Relaxed crystal structures

Li3AlP2 (P-4m2), relaxed in r2SCAN+rVV10:
{"group": "P-4m2", "cell": {"a": 4.018, "c": 5.889}, "sites": [["Al", "1a", 0, 0, 0], ["Li", "1b", 0.5, 0.5, 0], ["Li", "1c", 0.5, 0.5, 0.5], ["Li", "1d", 0, 0, 0.5], ["P", "2g", 0, 0.5, 0.2341]]}

LiMgP (P4/nmm), relaxed in r2SCAN:
{"group": "P4/nmm", "origin": 2, "cell": {"a": 4.201, "c": 6.433}, "sites": [["Mg", "2a", 0.75, 0.25, 0], ["P", "2c", 0.25, 0.25, 0.2305], ["Li", "2c", 0.25, 0.25, 0.6161]]}

LiBeP (P4/nmm), relaxed in r2SCAN+rVV10:
{"group": "P4/nmm", "origin": 2, "cell": {"a": 3.749, "c": 5.698}, "sites": [["Be", "2a", 0.75, 0.25, 0], ["Li", "2b", 0.75, 0.25, 0.5], ["P", "2c", 0.25, 0.25, 0.2139]]}

Li2SiP2 (P-4m2), relaxed in r2SCAN:
{"group": "P-4m2", "cell": {"a": 3.573, "c": 6.208}, "sites": [["Si", "1a", 0, 0, 0], ["P", "2g", 0, 0.5, 0.2278], ["Li", "2g", 0, 0.5, 0.6389]]}

Li3AlP2 (P-4m2), relaxed in r2SCAN+rVV10:
{"group": "P-4m2", "cell": {"a": 3.914, "c": 5.959}, "sites": [["Al", "1a", 0, 0, 0], ["Li", "1c", 0.5, 0.5, 0.5], ["P", "2g", 0, 0.5, 0.2425], ["Li", "2g", 0, 0.5, 0.7012]]}
